Relaxed structures from a DFT study of As on Ga's site at the I1 stacking fault on (0001) in GaN (P63mc)

They can include metastable forms and reference structures, such as a clean host or a free molecule. Learned potentials proposed many of the starting structures, and made any amorphous part.

A guest at one site (AsGa107N108), relaxed in r2SCAN:
216
Lattice="9.551 -5.5143 0 0 11.0286 0 -1.5918 0.9191 23.3344" pbc="T T T"
Ga 0.014 -0.006 -0.001
Ga 3.198 -0.008 -0.001
Ga 6.385 -0.01 0.003
Ga 4.79 2.749 -0.001
Ga 7.976 2.75 0.001
Ga 3.196 5.505 -0.001
Ga 6.382 5.507 0.001
Ga 1.606 8.262 0.001
Ga 4.791 8.261 0.001
N 7.969 -2.763 1.949
N 0.009 -0.004 1.949
N 3.193 -0.005 1.949
N 1.601 2.752 1.948
N 4.784 2.751 1.949
N 0.01 5.509 1.949
N 3.192 5.508 1.949
N 4.785 -2.763 1.951
N 6.377 -0.006 1.952
N 7.969 2.752 1.951
N 6.376 5.509 1.951
N 1.601 8.266 1.951
Ga 6.376 -3.681 2.59
Ga 1.601 -0.923 2.59
Ga 4.784 -0.924 2.59
Ga 7.969 -0.925 2.59
Ga 0.009 1.833 2.59
Ga 3.193 1.833 2.591
Ga 6.376 1.834 2.59
Ga 1.6 4.589 2.59
Ga 4.784 4.589 2.59
Ga 7.968 4.591 2.59
Ga 0.009 7.347 2.59
Ga 3.192 7.346 2.59
N 6.37 -3.678 4.541
N 1.596 -0.92 4.54
N 4.777 -0.92 4.54
N 7.962 -0.921 4.541
N 0.004 1.836 4.54
N 3.187 1.836 4.541
N 6.369 1.837 4.54
N 1.596 4.593 4.54
N 4.778 4.592 4.54
N 7.963 4.594 4.539
N 3.187 7.35 4.539
N 0.003 7.351 4.541
Ga 4.776 -2.758 5.179
Ga 7.962 -2.76 5.179
Ga 0.003 -0.002 5.181
Ga 3.186 -0.001 5.184
Ga 6.369 -0.001 5.179
Ga 1.595 2.755 5.181
Ga 4.778 2.755 5.184
Ga 7.96 2.757 5.179
Ga 0.004 5.513 5.179
Ga 3.187 5.513 5.181
Ga 6.37 5.511 5.179
Ga 1.596 8.271 5.179
N 4.768 -2.754 7.129
N 7.956 -2.758 7.129
N -0.002 0 7.132
N 3.181 0.004 7.136
N 6.362 0.003 7.129
N 1.59 2.758 7.131
N 4.771 2.757 7.136
N 7.952 2.762 7.129
N -0.001 5.518 7.129
N 3.183 5.516 7.132
N 6.364 5.512 7.129
N 1.592 8.276 7.129
Ga 1.59 -0.916 7.775
Ga 4.773 -0.917 7.775
Ga 7.954 -0.916 7.763
Ga -0.001 1.839 7.769
Ga 3.179 1.841 7.779
Ga 6.364 1.84 7.775
Ga 1.59 4.596 7.769
Ga 4.772 4.595 7.775
Ga 7.956 4.599 7.774
Ga -0.004 7.362 7.76
Ga 3.179 7.353 7.774
Ga 6.358 7.351 7.76
N 1.587 -0.912 9.729
N 4.769 -0.915 9.728
N 7.95 -0.914 9.709
N -0.006 1.842 9.719
N 3.172 1.845 9.735
N 6.361 1.842 9.728
N 1.585 4.599 9.719
N 4.767 4.596 9.729
N 7.954 4.606 9.727
N 6.343 7.349 9.703
N -0.009 7.375 9.703
N 3.171 7.352 9.727
Ga 7.934 -2.76 10.329
Ga -0.01 5.538 10.329
Ga -0.004 0.009 10.366
Ga 3.179 0.005 10.369
Ga 6.365 0.001 10.367
Ga 1.576 2.766 10.37
Ga 4.769 2.759 10.369
Ga 7.953 2.766 10.363
Ga 3.174 5.514 10.366
Ga 6.358 5.521 10.362
Ga 1.581 8.277 10.362
Ga 4.764 8.272 10.363
N 7.909 -2.777 12.254
N 0.002 0.013 12.329
N 3.177 0.009 12.328
N 6.364 0.002 12.321
N 1.556 2.778 12.339
N 4.764 2.758 12.328
N 7.949 2.774 12.315
N 3.173 5.506 12.329
N 6.355 5.52 12.317
N -0.008 5.567 12.254
N 1.581 8.28 12.317
N 4.756 8.272 12.315
Ga 7.949 -4.582 12.949
Ga -0.092 3.729 12.895
Ga 1.576 6.436 12.949
Ga 6.358 -1.84 12.969
Ga 1.59 0.937 12.956
Ga 4.778 0.918 12.966
Ga 7.956 0.928 12.969
Ga 3.168 3.669 12.956
Ga 6.36 3.686 12.961
Ga 4.764 6.437 12.96
Ga -0.009 9.199 12.96
Ga 3.171 9.191 12.961
N -0.495 3.962 14.68
N 7.961 -4.578 14.909
N 6.248 -1.849 14.917
N 4.785 0.913 14.92
N 7.909 1.028 14.917
N 6.362 3.713 14.914
N 1.578 6.423 14.909
N 4.75 6.415 14.917
N 0.003 9.221 14.917
N 3.149 9.177 14.914
N 1.66 0.914 14.951
N 3.222 3.62 14.951
Ga 7.885 -2.72 15.517
Ga 6.387 -0.011 15.534
Ga -0.069 5.56 15.517
Ga -0.003 0.019 15.564
Ga 3.236 -0.038 15.575
Ga 4.835 2.731 15.575
As 1.571 2.769 15.579
Ga 7.95 2.815 15.562
Ga 3.166 5.508 15.564
Ga 6.363 5.535 15.554
Ga 1.572 8.265 15.554
Ga 4.721 8.25 15.562
N 7.984 -2.766 17.487
N 0.026 -0.003 17.513
N 3.22 -0.03 17.522
N 6.392 -0.014 17.499
N 4.82 2.741 17.522
N 7.983 2.758 17.517
N 0.02 5.497 17.487
N 3.199 5.493 17.513
N 6.387 5.51 17.51
N 1.605 8.257 17.51
N 4.787 8.251 17.517
N 1.69 2.7 17.56
Ga 7.979 -4.596 18.144
Ga 6.387 -1.85 18.137
Ga 7.98 0.908 18.137
Ga 0.023 3.663 18.126
Ga 1.602 6.416 18.144
Ga 1.633 0.861 18.181
Ga 4.809 0.9 18.158
Ga 3.254 3.67 18.181
Ga 6.401 3.674 18.161
Ga 4.794 6.421 18.154
Ga 0.02 9.181 18.154
Ga 3.202 9.162 18.161
N 7.979 -4.605 20.098
N 6.388 -1.85 20.094
N 1.614 0.897 20.12
N 4.797 0.907 20.108
N 7.98 0.907 20.094
N 0.028 3.66 20.081
N 3.214 3.668 20.12
N 6.389 3.668 20.11
N 1.61 6.421 20.098
N 4.794 6.421 20.105
N 0.02 9.181 20.105
N 3.202 9.175 20.11
Ga 4.798 -2.769 20.742
Ga 7.981 -2.767 20.733
Ga 6.391 -0.014 20.74
Ga 1.615 2.744 20.739
Ga 7.981 2.744 20.742
Ga 0.019 5.5 20.733
Ga 3.202 5.509 20.749
Ga 6.388 5.506 20.745
Ga 1.609 8.258 20.745
Ga 0.014 11.016 20.749
Ga 3.209 -0.017 20.754
Ga 4.803 2.743 20.754
N 4.792 -2.766 22.693
N 7.976 -2.765 22.687
N 3.201 -0.01 22.701
N 6.384 -0.01 22.691
N 1.607 2.748 22.69
N 4.793 2.747 22.701
N 7.975 2.747 22.693
N 0.015 5.503 22.687
N 3.198 5.507 22.698
N 6.383 5.507 22.695
N 1.606 8.262 22.695
N 0.013 11.02 22.698
Ga 6.384 -1.847 23.332
Ga 0.015 3.667 23.332
Ga -1.576 6.423 23.332

A guest at one site (AsGa107N108), relaxed in r2SCAN:
216
Lattice="9.551 -5.5143 0 0 11.0286 0 -1.5918 0.9191 23.3344" pbc="T T T"
Ga 7.927 -2.758 0.012
Ga 3.145 -0.057 0.031
Ga 9.535 -0.012 0.005
Ga 1.523 2.752 0.031
Ga 9.519 5.496 0.008
Ga 1.575 8.244 0.012
Ga 4.757 8.263 0.005
N 6.349 -0.009 1.948
N 4.749 2.742 1.931
N 7.94 2.746 1.944
N 3.167 5.503 1.948
N 6.348 5.503 1.944
N 7.939 -2.765 1.96
N 3.163 -0.021 1.97
N 1.564 2.75 1.97
N -0.017 5.503 1.955
N 1.575 8.257 1.96
N 4.757 8.263 1.955
N -0.02 11.017 1.959
Ga 4.763 -0.931 2.6
Ga 7.941 -0.926 2.595
Ga -0.026 1.825 2.604
Ga 3.162 1.826 2.589
Ga 6.347 1.829 2.584
Ga 1.575 4.59 2.6
Ga 4.758 4.582 2.584
Ga 7.937 4.583 2.59
Ga -0.021 7.341 2.592
Ga 3.168 7.34 2.595
Ga 6.348 7.34 2.592
Ga 1.568 10.093 2.604
N 4.764 -0.927 4.548
N 7.945 -0.926 4.545
N 3.17 1.83 4.54
N 6.352 1.831 4.537
N 1.579 4.589 4.548
N 4.762 4.585 4.537
N 7.944 4.587 4.542
N -0.015 7.344 4.544
N 3.171 7.344 4.546
N 6.353 7.343 4.544
N -0.015 1.829 4.551
N 1.576 10.1 4.551
Ga 7.944 -2.764 5.186
Ga 3.171 -0.007 5.184
Ga 6.355 -0.005 5.184
Ga 1.579 2.749 5.184
Ga 4.762 2.749 5.182
Ga 7.944 2.749 5.182
Ga -0.013 5.507 5.186
Ga 3.173 5.506 5.184
Ga 6.353 5.505 5.182
Ga 1.578 8.261 5.186
Ga 4.763 8.263 5.186
Ga -0.016 11.02 5.187
N 7.951 -2.762 7.135
N 3.176 -0.004 7.134
N 6.36 -0.003 7.134
N 1.584 2.752 7.135
N 4.768 2.752 7.132
N 7.951 2.752 7.133
N -0.008 5.509 7.135
N 3.177 5.509 7.135
N 6.359 5.509 7.133
N 1.584 8.266 7.136
N 4.768 8.267 7.135
N -0.009 11.024 7.136
Ga 4.768 -0.922 7.774
Ga 7.952 -0.923 7.775
Ga -0.008 1.834 7.776
Ga 3.176 1.834 7.775
Ga 6.36 1.834 7.775
Ga 1.585 4.591 7.775
Ga 4.769 4.59 7.774
Ga 7.952 4.59 7.775
Ga -0.008 7.348 7.775
Ga 3.177 7.348 7.775
Ga 6.36 7.348 7.775
Ga 1.584 10.105 7.774
N 6.366 -3.676 9.725
N 4.773 -0.918 9.725
N 7.957 -0.921 9.725
N -0.002 1.837 9.727
N 3.181 1.837 9.726
N 6.366 1.837 9.725
N 1.59 4.593 9.726
N 4.774 4.594 9.725
N 7.959 4.593 9.725
N -0.001 7.35 9.725
N 3.182 7.352 9.725
N 1.589 10.109 9.725
Ga 4.774 -2.756 10.363
Ga 7.958 -2.758 10.367
Ga 3.18 -0.001 10.363
Ga 6.367 -0.001 10.363
Ga 1.59 2.756 10.365
Ga 4.775 2.756 10.363
Ga 7.96 2.755 10.363
Ga -0.002 5.512 10.363
Ga 3.183 5.514 10.363
Ga 6.367 5.514 10.361
Ga 1.591 8.271 10.363
Ga -0.001 11.028 10.366
N 4.78 -2.75 12.314
N 7.964 -2.755 12.32
N 0.004 0.003 12.32
N 3.184 0.002 12.316
N 6.373 0.001 12.315
N 1.595 2.759 12.318
N 4.781 2.758 12.315
N 7.967 2.757 12.315
N 0.002 5.513 12.316
N 3.188 5.518 12.315
N 6.374 5.518 12.31
N 1.596 8.276 12.315
Ga 7.963 -4.593 12.963
Ga 3.188 -1.835 12.961
Ga 6.373 -1.835 12.962
Ga 1.596 0.923 12.965
Ga 4.779 0.916 12.952
Ga 7.964 0.921 12.961
Ga 0.006 3.678 12.965
Ga 3.189 3.679 12.956
Ga 6.377 3.681 12.951
Ga 1.591 6.438 12.952
Ga 4.784 6.439 12.951
Ga 0.005 9.194 12.962
N 7.968 -4.591 14.916
N 3.192 -1.832 14.913
N 6.38 -1.834 14.913
N 1.6 0.929 14.92
N 4.783 0.911 14.898
N 7.969 0.923 14.913
N 0.013 3.678 14.92
N 3.198 3.684 14.905
N 6.387 3.685 14.896
N 1.589 6.444 14.898
N 4.793 6.446 14.895
N 0.01 9.199 14.913
Ga 4.802 2.753 15.519
Ga 3.194 5.538 15.519
Ga 4.786 -2.751 15.553
Ga 7.969 -2.754 15.556
Ga 0.007 0.006 15.556
Ga 3.191 0.006 15.554
Ga 6.376 0.004 15.552
Ga 1.612 2.768 15.56
Ga 7.97 2.763 15.553
Ga 0.009 5.518 15.554
Ga 6.372 5.517 15.553
Ga 1.6 8.277 15.552
N 4.828 2.737 17.443
N 3.193 5.569 17.443
N 7.973 -2.755 17.514
N 4.789 -2.74 17.502
N 0.009 0.011 17.514
N 3.185 0.013 17.516
N 6.381 0.005 17.505
N 1.631 2.779 17.527
N 7.981 2.76 17.502
N 0.012 5.509 17.516
N 6.372 5.517 17.505
N 1.603 8.281 17.505
Ga 7.959 -4.596 18.149
Ga 3.195 -1.83 18.143
Ga 6.377 -1.828 18.146
Ga 1.596 0.937 18.139
Ga 4.787 0.932 18.135
Ga 7.972 0.925 18.143
Ga 0.018 3.67 18.139
Ga 3.278 3.73 18.081
Ga 1.609 6.437 18.135
Ga 0.014 9.193 18.146
Ga 6.378 3.676 18.154
Ga 4.781 6.443 18.154
N 3.682 3.964 19.866
N 3.182 -1.807 20.101
N 6.375 -1.8 20.099
N 1.525 0.914 20.134
N 4.775 0.937 20.095
N 7.986 0.902 20.101
N -0.038 3.621 20.135
N 6.489 3.667 20.101
N 1.607 6.424 20.095
N 7.951 6.428 20.104
N 4.828 6.544 20.101
N 0.036 9.178 20.099
Ga 4.787 -2.698 20.747
Ga 3.188 0.019 20.748
Ga 6.374 0.021 20.739
Ga 8.016 2.737 20.747
Ga 4.852 2.795 20.703
Ga 0.019 5.509 20.748
Ga 6.35 5.504 20.718
Ga 3.255 5.561 20.703
Ga 1.614 8.266 20.739
Ga 7.901 -2.783 20.76
As 1.614 2.769 20.761
Ga -0.051 10.991 20.76
N 7.917 -2.772 22.707
N 3.159 -0.002 22.698
N 6.35 -0.004 22.695
N 1.496 2.702 22.742
N 4.753 2.749 22.672
N 7.95 2.737 22.702
N -0.014 5.494 22.698
N 3.165 5.498 22.672
N 6.345 5.501 22.684
N 1.58 8.258 22.695
N 4.754 8.273 22.702
N -0.034 10.999 22.707
Ga 4.757 0.919 23.328
Ga 3.163 3.664 23.31
Ga 6.35 3.665 23.322
Ga 1.583 6.417 23.328
Ga 4.757 6.424 23.322

A guest at one site (AsGa107N108), relaxed in r2SCAN:
216
Lattice="9.551 -5.5143 0 0 11.0286 0 -1.5918 0.9191 23.3344" pbc="T T T"
Ga 7.962 -2.737 0.007
Ga 9.537 0.028 0.014
Ga 1.563 2.819 0.033
Ga 4.806 2.819 0.033
Ga 7.959 2.777 0.007
Ga 6.384 5.542 0.014
Ga 3.185 5.551 0.01
N 4.777 -2.735 1.947
N 3.185 0.03 1.933
N 1.593 8.294 1.947
N 7.962 -2.737 1.958
N 0.003 0.021 1.951
N 6.367 0.021 1.95
N 1.585 2.785 1.972
N 4.784 2.785 1.972
N 7.959 2.778 1.958
N -0.003 5.536 1.963
N 3.185 5.537 1.961
N 6.372 5.536 1.963
Ga 6.368 -3.653 2.595
Ga 1.596 -0.897 2.586
Ga 4.774 -0.897 2.586
Ga 7.957 -0.899 2.597
Ga -0.003 1.855 2.602
Ga 3.185 1.863 2.591
Ga 6.373 1.855 2.602
Ga 1.591 4.624 2.606
Ga 4.779 4.624 2.606
Ga 7.964 4.615 2.598
Ga 0.002 7.376 2.595
Ga 3.185 7.378 2.592
N 6.368 -3.659 4.546
N 1.595 -0.902 4.539
N 4.775 -0.902 4.539
N 7.959 -0.904 4.548
N 3.185 1.854 4.543
N 7.962 4.611 4.548
N 0.002 7.369 4.546
N 3.185 7.37 4.544
N 0 1.852 4.55
N 6.369 1.852 4.55
N 1.593 4.613 4.553
N 4.777 4.613 4.553
Ga 4.776 -2.74 5.184
Ga 7.96 -2.742 5.188
Ga 0.003 0.013 5.187
Ga 3.185 0.016 5.184
Ga 6.367 0.013 5.187
Ga 1.593 2.772 5.187
Ga 4.776 2.772 5.186
Ga 7.961 2.772 5.188
Ga -0.001 5.531 5.188
Ga 3.185 5.533 5.19
Ga 6.37 5.531 5.188
Ga 1.594 8.288 5.184
N 4.777 -2.748 7.135
N 7.961 -2.748 7.138
N 0.002 0.008 7.137
N 3.185 0.009 7.135
N 6.368 0.008 7.137
N 1.593 2.767 7.137
N 4.776 2.766 7.137
N 7.96 2.766 7.138
N 0.001 5.524 7.138
N 3.184 5.524 7.139
N 6.369 5.524 7.138
N 1.593 8.281 7.136
Ga 6.369 -3.667 7.777
Ga 1.594 -0.911 7.777
Ga 4.776 -0.911 7.777
Ga 7.96 -0.91 7.777
Ga 0.002 1.846 7.777
Ga 3.185 1.847 7.777
Ga 6.368 1.846 7.776
Ga 1.593 4.604 7.778
Ga 4.777 4.604 7.777
Ga 7.961 4.604 7.777
Ga 0.001 7.361 7.777
Ga 3.185 7.362 7.777
N 6.37 -3.674 9.727
N 1.593 -0.917 9.727
N 4.777 -0.917 9.727
N 7.961 -0.916 9.727
N 0.002 1.841 9.728
N 3.184 1.841 9.728
N 6.367 1.84 9.727
N 1.593 4.598 9.729
N 4.776 4.598 9.727
N 7.96 4.597 9.728
N 0 7.354 9.728
N 3.186 7.354 9.727
Ga 4.779 -2.756 10.365
Ga 7.962 -2.754 10.366
Ga 0.001 0.001 10.365
Ga 3.185 0.001 10.365
Ga 6.369 0.001 10.365
Ga 1.593 2.76 10.367
Ga 4.776 2.76 10.366
Ga 7.958 2.758 10.365
Ga 0.001 5.516 10.369
Ga 3.185 5.516 10.368
Ga 6.368 5.516 10.365
Ga 1.593 8.272 10.363
N 7.962 -2.758 12.318
N 3.187 -0.005 12.317
N 6.371 -0.006 12.317
N 1.593 2.754 12.32
N 4.775 2.756 12.318
N 7.957 2.75 12.317
N 0.002 5.509 12.323
N 3.184 5.509 12.322
N 6.366 5.509 12.317
N 1.593 8.264 12.313
N 4.78 8.265 12.317
N -0.001 11.023 12.317
Ga 6.369 -1.843 12.963
Ga 1.593 0.914 12.958
Ga 4.781 0.917 12.955
Ga 7.961 0.913 12.964
Ga 0.003 3.671 12.967
Ga 3.183 3.671 12.967
Ga 6.368 3.671 12.963
Ga 1.593 6.429 12.966
Ga 4.776 6.427 12.964
Ga 7.956 6.431 12.954
Ga 0 9.18 12.953
Ga 3.186 9.18 12.953
N 6.37 -1.848 14.916
N 1.593 0.903 14.908
N 4.788 0.917 14.901
N 7.963 0.906 14.916
N 0.005 3.664 14.923
N 3.181 3.664 14.923
N 6.367 3.666 14.916
N 1.593 6.424 14.918
N 4.774 6.42 14.916
N 7.949 6.431 14.901
N -0.001 9.169 14.898
N 3.187 9.169 14.898
Ga 3.201 -0.021 15.521
Ga -0.015 11.008 15.521
Ga 7.962 -2.767 15.557
Ga 6.369 -0.01 15.554
Ga 1.593 2.734 15.563
Ga 4.775 2.748 15.557
Ga 7.96 2.745 15.555
Ga 0.003 5.505 15.559
Ga 3.183 5.505 15.559
Ga 6.368 5.504 15.554
Ga 1.593 8.266 15.555
Ga 4.777 8.259 15.555
N 3.228 -0.035 17.446
N -0.042 10.993 17.446
N 7.971 -2.765 17.518
N 6.371 -0.014 17.507
N 1.593 2.712 17.53
N 4.766 2.75 17.518
N 7.952 2.737 17.504
N 0.006 5.501 17.516
N 3.18 5.501 17.517
N 6.366 5.5 17.507
N 1.593 8.266 17.507
N 4.785 8.252 17.504
Ga 6.37 -1.852 18.146
Ga 1.593 0.811 18.083
Ga 4.771 0.902 18.137
Ga 7.956 0.906 18.148
Ga 0.015 3.664 18.141
Ga 3.171 3.664 18.141
Ga 6.367 3.663 18.146
Ga 4.781 6.42 18.148
Ga 7.966 6.416 18.137
Ga 1.593 6.434 18.152
Ga -0.004 9.181 18.156
Ga 3.19 9.181 18.156
N 1.593 0.344 19.869
N 7.976 -4.604 20.097
N 6.397 -1.853 20.103
N 4.761 0.91 20.097
N 7.931 0.894 20.101
N 0.029 3.737 20.137
N 3.156 3.737 20.137
N 6.34 3.662 20.103
N 1.593 6.443 20.106
N 4.806 6.408 20.101
N -0.068 9.09 20.104
N 3.254 9.09 20.104
Ga 3.19 -0.085 20.705
Ga 6.353 -0.016 20.742
Ga 7.915 2.718 20.749
Ga 6.384 5.498 20.742
Ga 4.822 8.233 20.749
Ga 1.593 8.292 20.721
Ga -0.004 10.944 20.705
Ga 7.975 -2.771 20.75
As 1.593 2.732 20.763
Ga 4.762 2.744 20.751
Ga -0.006 5.577 20.762
Ga 3.192 5.577 20.762
N 4.789 -2.739 22.704
N 7.97 -2.735 22.7
N 0.006 0.024 22.674
N 3.18 0.024 22.674
N 6.363 0.017 22.697
N 4.767 2.779 22.7
N 7.948 2.775 22.704
N 1.593 2.868 22.744
N 6.374 5.531 22.697
N -0.007 5.559 22.709
N 3.193 5.559 22.709
N 1.593 8.298 22.687
Ga 3.186 -1.817 23.324
Ga -1.581 0.934 23.331
Ga 1.593 0.943 23.313
Ga 4.767 0.934 23.331
Ga 0 9.211 23.324

A guest at one site (AsGa107N108), relaxed in r2SCAN:
216
Lattice="9.551 -5.5143 0 0 11.0286 0 -1.5918 0.9191 23.3344" pbc="T T T"
Ga 7.959 -2.758 0.002
Ga 0.012 0.005 0.01
Ga 6.358 0.005 0.01
Ga 7.962 2.757 0.002
Ga 0 5.514 0.002
Ga 3.185 5.5 0.01
Ga 6.37 5.514 0.002
Ga 1.593 8.269 0.002
Ga 4.777 8.269 0.002
Ga 3.185 -0.035 0.104
N 3.185 1.837 0.131
Ga 1.564 2.773 0.104
Ga 4.806 2.773 0.104
N 7.945 -2.756 1.948
N 7.976 2.758 1.948
N -0.009 5.526 1.948
N 6.378 5.526 1.948
N 1.587 8.256 1.948
N 4.783 8.256 1.948
N 0.005 0.001 1.958
N 6.365 0.001 1.958
N 3.185 5.509 1.958
N 3.185 -0.112 2.05
N 1.497 2.812 2.05
N 4.873 2.812 2.05
Ga 3.185 1.837 2.396
Ga 6.369 -3.677 2.597
Ga 4.792 -0.947 2.633
Ga 7.961 -0.92 2.593
Ga -0.029 1.837 2.633
Ga 6.399 1.837 2.633
Ga 1.578 4.62 2.633
Ga 4.792 4.62 2.633
Ga 7.96 4.594 2.593
Ga 0.001 7.351 2.597
Ga 3.185 7.351 2.593
Ga 1.578 10.082 2.633
N 6.369 -3.677 4.55
N 7.965 -0.923 4.547
N 3.185 1.837 4.481
N 7.956 4.591 4.547
N 0.001 7.351 4.55
N 3.185 7.356 4.547
N 4.792 -0.929 4.575
N -0.014 1.828 4.575
N 6.384 1.828 4.575
N 1.593 4.612 4.575
N 4.777 4.612 4.575
N 1.577 10.1 4.575
Ga 7.957 -2.757 5.196
Ga 3.185 0.019 5.15
Ga 6.377 -0.006 5.2
Ga 1.611 2.746 5.15
Ga 4.759 2.746 5.15
Ga 7.964 2.758 5.196
Ga -0.002 5.516 5.196
Ga 3.185 5.523 5.2
Ga 6.372 5.516 5.196
Ga 1.593 8.266 5.196
Ga 4.777 8.266 5.196
Ga -0.007 11.023 5.2
N 7.957 -2.756 7.146
N 3.185 0.001 7.122
N 6.372 -0.003 7.149
N 1.594 2.755 7.122
N 4.775 2.755 7.122
N 7.964 2.759 7.146
N -0.003 5.515 7.146
N 3.185 5.517 7.149
N 6.372 5.515 7.146
N 1.594 8.266 7.146
N 4.776 8.266 7.146
N -0.002 11.026 7.149
Ga 6.368 -3.678 7.779
Ga 1.598 -0.918 7.764
Ga 4.772 -0.918 7.764
Ga 7.96 -0.92 7.781
Ga 0.006 1.84 7.765
Ga 3.185 1.837 7.758
Ga 6.364 1.84 7.764
Ga 1.592 4.589 7.765
Ga 4.777 4.589 7.764
Ga 7.961 4.594 7.781
Ga 0.001 7.351 7.779
Ga 3.185 7.351 7.781
N 1.594 -0.919 9.722
N 4.776 -0.92 9.722
N 7.961 -0.921 9.732
N 0.002 1.838 9.723
N 3.185 1.837 9.718
N 6.368 1.838 9.722
N 1.593 4.593 9.723
N 4.777 4.593 9.722
N 7.959 4.594 9.732
N 0.001 7.352 9.731
N 3.185 7.352 9.732
N 6.368 7.351 9.731
Ga 4.777 -2.756 10.357
Ga 7.961 -2.76 10.356
Ga 0.002 -0.001 10.352
Ga 3.186 0 10.35
Ga 6.367 0 10.352
Ga 1.594 2.755 10.351
Ga 4.776 2.755 10.35
Ga 7.958 2.755 10.357
Ga 0.003 5.513 10.356
Ga 3.185 5.512 10.352
Ga 6.366 5.512 10.356
Ga 1.593 8.273 10.356
N 4.777 -2.757 12.313
N 7.959 -2.759 12.312
N 3.186 -0.002 12.309
N 6.369 -0.002 12.309
N 1.594 2.756 12.311
N 4.779 2.755 12.309
N 7.96 2.755 12.313
N 0.001 5.515 12.312
N 3.186 5.515 12.31
N 6.367 5.512 12.312
N 1.593 8.273 12.312
N 0 11.026 12.31
Ga 6.367 -1.838 12.947
Ga 1.593 0.914 12.939
Ga 4.778 0.917 12.942
Ga 7.959 0.919 12.947
Ga -0.001 3.676 12.94
Ga 3.188 3.677 12.939
Ga 6.369 3.675 12.947
Ga 1.594 6.435 12.943
Ga 4.778 6.434 12.947
Ga 7.959 6.43 12.943
Ga 0 9.188 12.947
Ga 3.185 9.188 12.947
N 6.365 -1.838 14.902
N 1.593 0.911 14.893
N 4.78 0.916 14.896
N 7.957 0.92 14.902
N -0.005 3.678 14.894
N 3.191 3.679 14.893
N 6.372 3.676 14.902
N 1.593 6.436 14.897
N 4.78 6.435 14.902
N 7.957 6.43 14.897
N 0 9.185 14.902
N 3.185 9.186 14.902
Ga 4.777 -2.758 15.541
Ga 7.954 -2.762 15.524
Ga 3.191 -0.005 15.524
Ga 6.369 -0.002 15.538
Ga 1.593 2.756 15.496
Ga 4.783 2.753 15.524
Ga 7.96 2.756 15.541
Ga 0.001 5.52 15.524
Ga 3.185 5.52 15.524
Ga 6.367 5.512 15.538
Ga 1.593 8.272 15.538
Ga -0.005 11.024 15.524
N 1.593 2.756 17.442
N 4.777 -2.758 17.499
N 7.954 -2.764 17.479
N 3.193 -0.004 17.479
N 6.37 -0.002 17.495
N 4.783 2.75 17.479
N 7.96 2.756 17.499
N 0.003 5.522 17.479
N 3.183 5.522 17.479
N 6.367 5.512 17.495
N 1.593 8.272 17.495
N -0.007 11.025 17.479
Ga 3.184 -1.837 18.132
Ga 6.37 -1.84 18.132
Ga 1.593 0.918 18.055
Ga 4.778 0.917 18.128
Ga 7.962 0.916 18.132
Ga 0.001 3.675 18.054
Ga 3.185 3.675 18.055
Ga 6.367 3.675 18.132
Ga 1.593 6.434 18.128
Ga 4.775 6.431 18.132
Ga 7.959 6.431 18.128
Ga 0.002 9.191 18.132
N 1.593 0.965 20.007
N 0.042 3.652 20.006
N 3.144 3.652 20.007
N 7.962 -4.596 20.085
N 3.18 -1.826 20.088
N 6.382 -1.842 20.088
N 4.775 0.919 20.085
N 7.969 0.907 20.088
N 6.355 3.673 20.088
N 1.593 6.43 20.085
N 4.768 6.422 20.088
N 0.006 9.202 20.088
Ga 4.777 -2.758 20.735
Ga 7.964 -2.766 20.74
Ga -0.004 0.006 20.74
Ga 3.19 0.006 20.741
Ga 6.37 -0.002 20.741
Ga 4.773 2.748 20.741
Ga 7.96 2.756 20.735
Ga 0.01 5.514 20.74
Ga 3.176 5.514 20.74
Ga 6.367 5.512 20.741
Ga 1.593 8.272 20.741
As 1.593 2.756 20.761
N 4.777 -2.758 22.679
N 7.971 -2.751 22.683
N 0.013 0.004 22.683
N 3.173 0.004 22.683
N 6.362 0.003 22.688
N 4.766 2.764 22.683
N 7.96 2.756 22.679
N 0 5.5 22.683
N 3.186 5.5 22.683
N 6.375 5.517 22.688
N 1.593 8.262 22.688
